Relaxed structures from a DFT study of an As dangling bond (backed by one Al, one Ga and one In) near the interface of Al2O3 on As-terminated In0.5Ga0.5As(001)

They can include metastable forms and reference structures, such as a clean host or a free molecule. Learned potentials proposed many of the starting structures, and made any amorphous part.

A reaction's end (Al58As56Ga24H6In24O82), relaxed in r2SCAN:
250
Lattice="11.849 0 0 0 11.7451 0 -0.5169 -0.4714 31.2563" pbc="T T T"
As 7.907 1.988 0.279
As 3.679 3.587 0.257
H 5.959 5.703 0.324
As 8.214 7.741 0.266
As 10.676 4.747 0.42
As 2.084 1.688 0.474
As 0.761 6.357 0.505
As 3.53 9.472 0.554
As 9.702 9.677 0.641
H 6.55 5.434 0.696
In 5.822 8.634 1.453
Ga 8.507 11.687 1.731
In 5.73 2.824 1.834
In 11.808 2.789 1.76
Ga 2.749 5.349 1.833
Ga 3.004 11.53 1.779
Ga 9.085 5.884 1.898
In 11.811 8.512 1.859
As 4.241 7.029 3.02
As 10.142 1.243 3.116
As 7.473 4.332 3.147
As 1.485 10.134 3.227
As 7.293 10.059 3.193
As 4.338 1.182 3.34
As 1.466 4.07 3.464
As 10.231 7.25 3.523
Ga 8.791 2.77 4.59
Ga 2.893 8.545 4.558
In 5.784 5.679 4.663
In 11.682 11.529 4.701
Ga 2.919 2.636 4.791
Ga 8.716 8.694 4.762
In 5.856 11.477 4.843
In -0.078 5.638 4.874
As 7.465 1.313 6.147
As 1.474 1.207 6.19
As 4.255 4.179 6.185
As 10.089 4.165 6.197
As 1.554 7.184 6.17
As 7.348 7.17 6.161
As 4.174 9.996 6.165
As 10.103 10.116 6.218
In -0.11 2.717 7.641
Ga 2.873 5.67 7.612
Ga 8.721 5.694 7.616
In -0.11 8.615 7.638
Ga 2.831 11.485 7.644
In 5.843 2.726 7.662
In 5.785 8.606 7.688
Ga 8.779 11.606 7.656
As 4.208 1.243 9.09
As 10.139 1.282 9.123
As 1.476 4.233 9.069
As 7.386 4.247 9.124
As 4.191 7.111 9.115
As 10.099 7.152 9.084
As 1.468 10.07 9.139
As 7.394 10.132 9.094
Ga 2.84 2.755 10.524
Ga 8.778 2.776 10.543
In -0.171 5.654 10.547
In 5.758 5.675 10.619
Ga 2.824 8.563 10.57
Ga 8.748 8.661 10.561
In -0.124 11.561 10.595
In 5.814 11.566 10.612
As 1.445 1.356 12.004
As 7.41 1.371 12.027
As 1.405 7.121 12.012
As 7.357 7.193 12.017
As 4.23 10.014 11.997
As 4.165 4.183 12.073
As 10.126 4.171 12.056
As 10.118 10.119 12.055
Ga 2.844 -0.192 13.308
Ga 8.706 5.677 13.407
Ga 8.802 -0.05 13.484
Ga 2.708 5.625 13.488
In -0.147 8.609 13.512
In -0.123 2.757 13.614
In 5.84 2.799 13.574
In 5.8 8.613 13.604
As 4.176 1.213 14.797
As 1.453 10.226 14.803
As 4.036 7.093 14.916
As 10.005 7.109 14.875
As 7.452 10.255 14.895
As 10.151 1.319 15.149
As 7.354 4.401 15.051
As 1.421 4.22 15.151
Ga 2.876 8.84 16.254
Ga 8.816 8.756 16.308
In 5.662 -0.223 16.379
Ga 2.815 2.49 16.413
Ga 8.722 2.917 16.472
In 11.556 5.761 16.491
In 5.54 5.704 16.56
In -0.07 11.486 16.605
As 0.784 7.956 17.492
As 6.608 7.958 17.484
As 4.586 3.521 17.735
H 8.439 0.334 17.769
As 2.128 0.55 17.774
As 7.329 1.37 17.778
As 4.683 9.577 17.847
As 10.667 9.442 17.919
As 9.987 4.518 18.246
H 1.115 7.675 18.943
Al 3.015 3.971 19.4
O 9.638 -0.225 19.729
O 1.411 4.688 19.724
O 6.892 5.905 19.805
O -0.013 2.002 19.946
Al -0.167 3.786 19.864
Al 6.934 7.87 19.874
Al 1.566 1.1 20.046
Al 8.642 5.729 19.971
O 6.956 9.651 20.146
Al 7.453 1.777 20.208
O 4.55 0.389 20.31
O 8.776 7.51 20.381
Al 10.41 1.077 20.498
O 9.126 2.351 20.549
O 2.751 2.506 20.526
O 3.824 5.189 20.523
Al 8.351 10.698 20.493
Al 5.658 10.863 20.616
O 6.078 2.811 20.731
Al 4.467 1.995 20.777
Al 5.479 5.77 20.842
O 7.154 0.192 20.959
Al 2.134 5.87 20.991
O 5.462 7.545 21.022
O 1.117 -0.039 21.281
O 2.64 7.564 21.303
O 0.379 6.43 21.531
O 11.144 3.908 21.594
O 8.742 4.989 21.61
Al 9.841 8.283 21.637
O -0.311 8.957 21.755
Al 4.15 8.365 21.912
O 9.118 9.903 21.873
Al 9.332 3.355 22.033
O 4.749 10.074 21.985
Al 1.085 7.93 22.239
O 10.508 0.746 22.281
Al 0.626 10.462 22.346
O 6.223 5.165 22.386
O 4.351 2.728 22.496
Al 6.147 3.368 22.472
O 1.993 4.862 22.497
Al 0.178 5.058 22.617
O 7.782 2.615 22.676
Al 2.707 3.327 22.867
Al 7.911 5.926 22.917
O 1.966 9.467 22.911
O 9.29 7.202 22.973
Al 9.717 10.892 23.214
Al 11.43 1.865 23.319
O 1.214 2.544 23.311
Al 4.758 11.035 23.549
O 4.116 7.741 23.613
O 5.847 0.811 23.714
O 10.117 3.022 23.694
O 11.383 10.667 23.829
O 1.216 7.413 23.944
O 8.464 0.096 24.018
Al 7.429 1.536 24.034
O 3.49 0.547 24.143
O 7.071 7.114 24.147
O 6.072 3.188 24.321
O 11.375 5.288 24.298
O 6.122 10.093 24.337
O 8.278 4.892 24.409
Al 2.636 8.587 24.41
Al 4.597 1.969 24.467
O 9.031 9.499 24.498
Al 8.768 7.778 24.585
O 3.199 3.328 24.672
Al 5.388 7.211 24.709
O 3.747 9.995 24.788
O 0.05 1.271 24.91
Al 9.94 4.321 24.907
Al 7.701 10.51 24.942
Al 6.635 4.645 25.138
Al 1.487 2.344 25.227
O 5.062 5.523 25.23
Al 0.669 6.357 25.214
Al -0.183 -0.352 25.431
Al 2.969 -0.335 25.7
O 7.808 1.689 25.849
Al 3.538 4.691 25.837
O 2.212 5.791 25.854
Al 5.32 9.87 25.941
O 9.468 7.087 25.977
O 1.277 10.624 26.05
O 5.392 8.12 26.232
O 2.415 8.303 26.154
O 2.413 1.255 26.314
O 4.889 2.004 26.283
O 0.814 3.549 26.25
O 10.303 0.143 26.506
O 9.786 3.496 26.463
Al 9.44 1.714 26.631
O 7.115 10.252 26.571
O 0.201 7.255 26.691
Al 6.484 2.353 26.841
O 6.74 4.125 26.799
O 4.411 11.106 26.831
Al 0.995 9.064 26.999
Al 10.295 7.815 27.337
Al 2.181 6.883 27.381
O 11.078 9.461 27.39
Al 3.435 2.083 27.537
O 3.445 3.911 27.468
Al 1.052 3.709 27.943
O 3.883 6.44 27.87
Al 5.175 7.621 27.945
Al 10.605 11.047 28.108
Al 7.697 10.013 28.223
Al 9.65 3.726 28.33
O 8.544 8.452 28.265
O 9.261 1.974 28.388
Al 6.702 4.866 28.406
O 6.574 6.628 28.442
O 6.78 2.056 28.52
O 1.531 5.461 28.519
O 1.763 8.379 28.509
O 1.848 2.234 28.592
Al 4.689 11.215 28.597
O 11.31 4.122 28.711
O 4.617 9.129 28.694
O 8.961 11.154 28.734
O 8.42 4.933 28.802
O 10.342 6.77 28.813
O 0.098 -0.099 28.913
O 4.382 1.31 28.872
Al 3.71 5.016 28.992
O 6.481 11.121 28.976
Al 8.425 6.85 29.107
O 2.87 11.056 29.075
Al 7.883 0.807 29.234
O 5.351 4.123 29.275
Al 1.584 0.61 29.361
Al -0.118 5.76 29.356
Al 2.962 9.305 29.443
Al 5.49 2.36 29.793
O 3.707 5.88 30.505
H 9.596 9.434 30.463
H 2.987 6.47 30.747

A reaction's end (Al58As56Ga24H6In24O82), relaxed in r2SCAN:
250
Lattice="11.849 0 0 0 11.7451 0 -0.5169 -0.4714 31.2563" pbc="T T T"
As 7.951 1.969 0.313
As 8.155 7.634 0.278
As 1.912 1.496 0.386
As 4.186 3.889 0.44
As 10.643 4.658 0.372
As 0.724 6.275 0.494
As 3.598 9.39 0.561
H 5.316 4.977 0.655
As 9.651 9.573 0.677
In 11.747 2.611 1.622
In 5.864 8.625 1.586
Ga 2.752 11.401 1.687
Ga 8.528 11.636 1.75
Ga 2.677 5.32 1.933
Ga 9.041 5.778 1.865
In 11.741 8.39 1.892
In 5.843 2.588 2.005
As 4.218 6.985 3.088
As 10.122 1.193 3.161
As 7.481 4.255 3.204
As 4.199 1.016 3.287
As 1.426 9.991 3.262
As 7.316 10.041 3.268
As 1.382 3.909 3.408
As 10.172 7.116 3.537
Ga 8.787 2.705 4.649
Ga 2.862 8.474 4.62
In 5.766 5.593 4.692
In 11.655 11.451 4.711
Ga 2.89 2.55 4.762
Ga 8.708 8.604 4.797
In 11.761 5.522 4.856
In 5.768 11.427 4.851
As 1.454 1.132 6.198
As 7.413 1.241 6.159
As 4.213 4.092 6.186
As 10.085 4.097 6.242
As 1.512 7.082 6.186
As 7.323 7.096 6.192
As 4.146 9.924 6.213
As 10.085 10.04 6.243
Ga 2.843 5.588 7.626
Ga 8.706 5.628 7.643
In -0.119 2.638 7.666
In 5.809 2.66 7.677
In 5.764 8.534 7.72
In 11.719 8.535 7.657
Ga 2.803 11.423 7.67
Ga 8.738 11.533 7.662
As 4.18 1.183 9.118
As 10.104 1.214 9.132
As 1.453 4.163 9.099
As 7.357 4.183 9.14
As 4.158 7.04 9.131
As 10.075 7.091 9.115
As 7.367 10.069 9.12
As 1.44 10.002 9.158
Ga 2.819 2.697 10.551
Ga 8.755 2.719 10.555
In 5.735 5.618 10.633
In 11.66 5.597 10.573
Ga 2.803 8.504 10.59
Ga 8.726 8.607 10.584
In -0.152 11.503 10.603
In 5.79 11.509 10.636
As 1.416 1.298 12.019
As 7.388 1.321 12.046
As 1.384 7.07 12.04
As 7.327 7.143 12.034
As 4.204 9.959 12.024
As 4.141 4.135 12.094
As 10.099 4.118 12.078
As 10.094 10.073 12.074
Ga 2.819 11.509 13.328
Ga 8.684 5.637 13.421
Ga 8.786 -0.092 13.502
Ga 2.694 5.579 13.513
In -0.164 8.575 13.53
In -0.139 2.709 13.629
In 5.822 2.759 13.588
In 5.777 8.561 13.63
As 4.151 1.182 14.811
As 1.432 10.191 14.833
As 9.981 7.08 14.883
As 7.431 10.215 14.906
As 4.018 7.039 14.954
As 7.329 4.365 15.067
As 10.139 1.279 15.17
As 1.4 4.178 15.172
Ga 8.799 8.726 16.324
Ga 2.858 8.801 16.273
Ga 2.788 2.45 16.432
In 5.643 11.489 16.381
Ga 8.708 2.888 16.474
In 11.537 5.739 16.492
In 5.541 5.667 16.605
In -0.08 11.458 16.643
As 0.763 7.926 17.514
As 6.585 7.947 17.501
H 8.42 0.3 17.76
As 2.126 0.529 17.813
As 7.316 1.339 17.77
As 4.553 3.469 17.787
As 10.647 9.41 17.944
As 4.654 9.56 17.858
As 9.952 4.527 18.241
H 1.087 7.634 18.966
Al 2.986 4.017 19.418
O 9.627 -0.203 19.723
O 1.384 4.728 19.712
Al -0.185 3.804 19.839
O 6.867 5.949 19.818
O -0.01 2.02 19.932
Al 6.91 7.908 19.893
Al 8.619 5.767 19.966
Al 1.565 1.12 20.073
O 6.939 9.689 20.144
Al 7.464 1.798 20.187
O 4.553 0.445 20.272
O 8.754 7.546 20.396
Al 10.404 1.104 20.48
O 9.131 2.384 20.509
O 3.802 5.242 20.517
Al 8.339 10.729 20.496
O 2.723 2.567 20.629
Al 5.641 10.906 20.607
Al 4.506 2.069 20.688
O 6.121 2.877 20.678
Al 5.459 5.819 20.861
O 7.144 0.226 20.959
Al 2.107 5.923 20.993
O 5.438 7.59 21.054
O 1.126 -0.03 21.29
O 2.612 7.603 21.355
O 0.359 6.471 21.54
O 11.133 3.923 21.566
O 8.738 5.026 21.599
Al 9.836 8.319 21.644
O -0.323 8.985 21.811
O 9.113 9.942 21.876
Al 9.321 3.383 21.999
Al 4.122 8.406 21.957
O 4.724 10.12 21.975
O 10.495 0.799 22.261
Al 1.058 7.936 22.331
O 4.412 2.755 22.44
Al 6.174 3.407 22.434
O 6.229 5.209 22.386
Al 0.627 10.487 22.362
O 1.964 4.849 22.453
O 7.786 2.624 22.638
Al 0.161 5.074 22.581
Al 2.707 3.282 22.688
Al 7.921 5.979 22.91
O 9.311 7.232 22.977
O 1.923 9.478 22.985
Al 9.72 10.936 23.213
Al 11.406 1.921 23.304
O 1.229 2.515 23.265
Al 4.777 11.072 23.535
O 5.873 0.835 23.723
O 10.082 3.06 23.655
O 4.088 7.798 23.66
O 11.4 10.802 23.825
O 8.476 0.136 24.025
Al 7.44 1.58 24.032
O 1.191 7.379 24.025
O 3.516 0.606 24.065
O 7.099 7.175 24.151
O 6.11 3.221 24.287
O 11.396 5.249 24.263
O 6.13 10.114 24.322
Al 4.621 2.03 24.413
O 8.294 4.937 24.39
Al 2.567 8.641 24.495
O 9.048 9.537 24.501
O 3.224 3.395 24.561
Al 8.808 7.813 24.595
Al 5.404 7.265 24.702
O 3.744 10.055 24.797
Al 9.939 4.346 24.878
Al 7.705 10.543 24.938
O -0.036 1.486 24.979
Al 6.668 4.673 25.114
Al 1.512 2.494 25.154
O 5.128 5.567 25.212
Al 0.781 6.143 25.248
Al -0.152 -0.187 25.395
Al 3.003 -0.202 25.624
Al 3.596 4.726 25.744
O 2.451 5.998 25.808
O 7.829 1.721 25.861
Al 5.313 9.938 25.931
O 9.542 7.087 25.961
O 1.331 10.882 25.993
O 2.458 1.414 26.209
O 4.926 2.068 26.245
O 0.955 3.805 26.166
O 5.366 8.186 26.216
O 2.18 8.563 26.24
O 9.831 3.515 26.434
O 10.313 0.134 26.498
Al 9.473 1.735 26.614
O 7.105 10.325 26.568
O 6.781 4.158 26.768
O 0.3 6.781 26.847
O 4.417 11.212 26.802
Al 6.51 2.398 26.854
Al 10.604 7.622 27.222
Al 2.147 7.103 27.327
O 11.138 9.333 27.273
Al 1.126 9.656 27.343
O 3.474 3.973 27.391
Al 3.465 2.154 27.478
Al 1.109 3.755 27.908
O 3.834 6.642 27.925
Al 5.234 7.7 27.932
Al 10.587 10.901 28.004
Al 7.661 10.11 28.245
Al 9.673 3.783 28.303
O 9.297 2.02 28.374
Al 6.715 4.898 28.371
O 6.576 6.643 28.384
O 8.353 8.552 28.422
O 1.807 2.206 28.515
O 0.4 11.201 28.486
Al 4.733 -0.406 28.56
O 6.807 2.215 28.567
O 11.351 4.191 28.621
O 1.803 8.509 28.608
O 1.707 5.369 28.674
O 4.735 9.23 28.685
O 9.012 11.203 28.731
O 4.395 1.42 28.834
O 8.441 4.987 28.759
O 10.356 6.831 28.819
Al 3.62 5.132 28.866
O 6.513 11.304 28.94
Al 8.419 6.918 29.069
O 2.962 11.087 29.071
Al 7.916 0.903 29.235
O 5.295 4.262 29.221
Al 1.578 0.545 29.303
Al -0.066 5.793 29.322
Al 3.11 9.349 29.501
Al 5.449 2.498 29.798
O 3.827 6.155 30.441
H 9.522 9.332 30.493
H 3.226 6.849 30.824
H 4.201 5.63 31.193

A reaction's end (Al58As56Ga24H6In24O82), relaxed in r2SCAN:
250
Lattice="11.849 0 0 0 11.7451 0 -0.5169 -0.4714 31.2563" pbc="T T T"
As 3.615 3.551 0.2
As 7.922 1.988 0.296
H 5.976 5.643 0.312
As 8.198 7.686 0.273
As 2.012 1.625 0.403
As 10.656 4.715 0.395
As 0.73 6.336 0.48
As 3.587 9.462 0.611
As 9.673 9.635 0.647
H 6.577 5.37 0.667
In 5.857 8.572 1.496
Ga 8.496 11.66 1.724
In 5.692 2.81 1.788
In 11.767 2.764 1.752
Ga 2.714 5.317 1.797
Ga 2.979 11.516 1.772
Ga 9.064 5.852 1.887
In 11.781 8.476 1.858
As 4.222 6.979 3.017
As 10.125 1.21 3.121
As 7.444 4.297 3.135
As 7.292 10.042 3.211
As 1.465 10.102 3.214
As 4.307 1.179 3.318
As 1.446 4.038 3.444
As 10.211 7.209 3.525
Ga 2.877 8.512 4.546
Ga 8.762 2.74 4.584
In 5.767 5.642 4.665
In 11.671 11.498 4.699
Ga 2.896 2.619 4.787
Ga 8.709 8.667 4.768
In 5.822 11.461 4.825
In 11.756 5.602 4.869
As 7.436 1.286 6.143
As 1.457 1.185 6.189
As 10.065 4.137 6.192
As 4.234 4.153 6.192
As 7.33 7.144 6.16
As 1.536 7.154 6.164
As 4.152 9.973 6.156
As 10.092 10.09 6.223
In 11.719 2.695 7.639
Ga 2.855 5.649 7.615
Ga 8.704 5.67 7.614
In -0.121 8.587 7.64
Ga 2.814 11.463 7.642
In 5.824 2.701 7.665
In 5.767 8.587 7.682
Ga 8.758 11.582 7.652
As 4.19 1.218 9.095
As 10.118 1.262 9.122
As 1.456 4.213 9.071
As 7.369 4.225 9.126
As 4.174 7.096 9.115
As 10.083 7.129 9.086
As 1.453 10.049 9.14
As 7.375 10.111 9.095
Ga 2.823 2.737 10.525
Ga 8.762 2.759 10.546
In 11.664 5.638 10.555
In 5.743 5.659 10.617
Ga 2.811 8.547 10.576
Ga 8.733 8.643 10.561
In -0.14 11.544 10.592
In 5.8 11.546 10.618
As 1.429 1.338 12.006
As 7.396 1.354 12.033
As 1.391 7.107 12.021
As 7.341 7.177 12.019
As 4.215 9.997 12.009
As 4.148 4.17 12.073
As 10.109 4.156 12.065
As 10.104 10.104 12.056
Ga 2.829 11.543 13.315
Ga 8.691 5.667 13.414
Ga 8.792 -0.065 13.49
Ga 2.699 5.612 13.496
In -0.159 8.603 13.519
In -0.134 2.742 13.618
In 5.825 2.789 13.574
In 5.787 8.594 13.614
As 4.161 1.207 14.803
As 1.443 10.218 14.817
As 4.027 7.072 14.934
As 9.991 7.104 14.88
As 7.44 10.24 14.899
As 7.337 4.39 15.057
As 10.144 1.305 15.157
As 1.408 4.208 15.158
Ga 8.807 8.749 16.321
Ga 2.868 8.827 16.262
In 5.651 -0.233 16.378
Ga 2.8 2.482 16.422
Ga 8.712 2.908 16.471
In 11.544 5.757 16.492
In 5.539 5.693 16.587
In -0.072 11.481 16.626
As 0.775 7.947 17.503
As 6.597 7.958 17.502
H 8.431 0.32 17.76
As 2.131 0.552 17.798
As 7.323 1.356 17.773
As 4.565 3.5 17.766
As 10.66 9.433 17.934
As 4.669 9.576 17.854
As 9.968 4.523 18.244
H 1.107 7.663 18.954
Al 3 3.992 19.422
O 9.623 -0.22 19.731
O 1.395 4.704 19.722
Al -0.175 3.783 19.846
O 6.874 5.931 19.821
O -0.007 1.998 19.944
Al 6.915 7.886 19.898
Al 8.627 5.75 19.974
Al 1.573 1.101 20.073
Al 7.459 1.783 20.198
O 6.941 9.664 20.162
O 4.541 0.41 20.297
O 8.765 7.528 20.396
Al 10.405 1.082 20.49
O 9.13 2.362 20.521
O 3.809 5.216 20.532
Al 8.338 10.709 20.508
O 2.737 2.54 20.612
Al 5.638 10.876 20.619
Al 4.493 2.026 20.739
O 6.101 2.844 20.701
Al 5.465 5.795 20.864
O 7.139 0.206 20.959
Al 2.114 5.898 21.001
O 5.443 7.565 21.061
O 1.139 -0.055 21.29
O 2.62 7.578 21.364
O 0.363 6.451 21.543
O 11.135 3.906 21.571
O 8.737 5.005 21.608
Al 9.839 8.296 21.651
O -0.318 8.964 21.817
O 9.117 9.92 21.883
Al 9.325 3.364 22.008
Al 4.13 8.374 21.974
O 4.727 10.089 21.991
O 10.508 0.767 22.27
Al 1.065 7.917 22.334
O 6.227 5.183 22.392
Al 0.637 10.465 22.369
O 4.399 2.728 22.475
Al 6.169 3.385 22.454
O 1.964 4.835 22.47
O 7.785 2.605 22.646
Al 0.159 5.059 22.588
Al 2.71 3.286 22.753
Al 7.916 5.95 22.923
O 9.3 7.212 22.982
O 1.929 9.454 22.998
Al 9.727 10.905 23.225
Al 11.414 1.891 23.316
O 1.234 2.494 23.285
Al 4.774 11.039 23.552
O 5.872 0.808 23.735
O 10.089 3.031 23.663
O 4.091 7.761 23.677
O 11.408 10.764 23.84
O 8.476 0.109 24.022
Al 7.444 1.553 24.034
O 1.197 7.356 24.026
O 3.518 0.569 24.091
O 7.088 7.143 24.162
O 6.112 3.195 24.306
O 11.389 5.233 24.266
O 6.127 10.083 24.336
Al 4.618 2 24.433
O 8.292 4.907 24.403
Al 2.571 8.599 24.513
O 9.045 9.515 24.507
O 3.224 3.372 24.601
Al 8.792 7.793 24.598
Al 5.399 7.227 24.73
O 3.739 10.016 24.817
Al 9.942 4.319 24.887
Al 7.702 10.523 24.944
O -0.027 1.435 24.985
Al 6.67 4.644 25.144
Al 1.507 2.454 25.179
O 5.125 5.531 25.246
Al 0.77 6.137 25.251
Al -0.149 -0.233 25.416
Al 3.006 -0.243 25.653
Al 3.595 4.697 25.809
O 2.428 5.947 25.826
O 7.838 1.692 25.856
Al 5.316 9.897 25.946
O 9.512 7.071 25.97
O 1.327 10.84 26.051
O 2.46 1.373 26.229
O 0.929 3.759 26.175
O 5.371 8.147 26.246
O 4.918 2.048 26.262
O 2.196 8.492 26.265
O 9.827 3.487 26.443
O 10.316 0.105 26.513
Al 9.476 1.706 26.624
O 7.105 10.304 26.575
Al 6.514 2.361 26.845
O 6.779 4.122 26.798
O 0.263 6.783 26.826
O 4.423 11.169 26.818
Al 10.572 7.612 27.227
O 11.143 9.32 27.301
Al 1.135 9.56 27.339
Al 2.131 7.005 27.38
Al 3.463 2.127 27.499
O 3.439 3.942 27.454
Al 1.116 3.751 27.909
O 3.84 6.57 27.955
Al 5.215 7.646 27.964
Al 10.588 10.888 28.031
Al 7.657 10.065 28.249
Al 9.674 3.75 28.308
O 9.302 1.986 28.384
Al 6.702 4.845 28.416
O 6.566 6.594 28.426
O 8.356 8.507 28.396
O 6.804 2.117 28.54
O 1.788 2.177 28.507
O 11.347 4.154 28.645
O 1.648 5.412 28.619
O 1.781 8.453 28.636
O 0.348 11.223 28.603
Al 4.723 11.262 28.578
O 4.707 9.182 28.709
O 9.001 11.166 28.738
O 4.378 1.349 28.846
O 8.434 4.939 28.786
O 10.335 6.8 28.815
Al 3.627 5.105 29.005
O 6.502 11.23 28.973
Al 8.409 6.88 29.07
O 2.933 11.033 29.067
Al 7.918 0.853 29.237
Al 1.602 0.538 29.277
O 5.31 4.148 29.263
Al -0.084 5.778 29.31
Al 3.083 9.292 29.529
Al 5.474 2.404 29.782
H 9.554 9.382 30.465
O 3.726 5.862 30.586
H 3.045 6.493 30.841
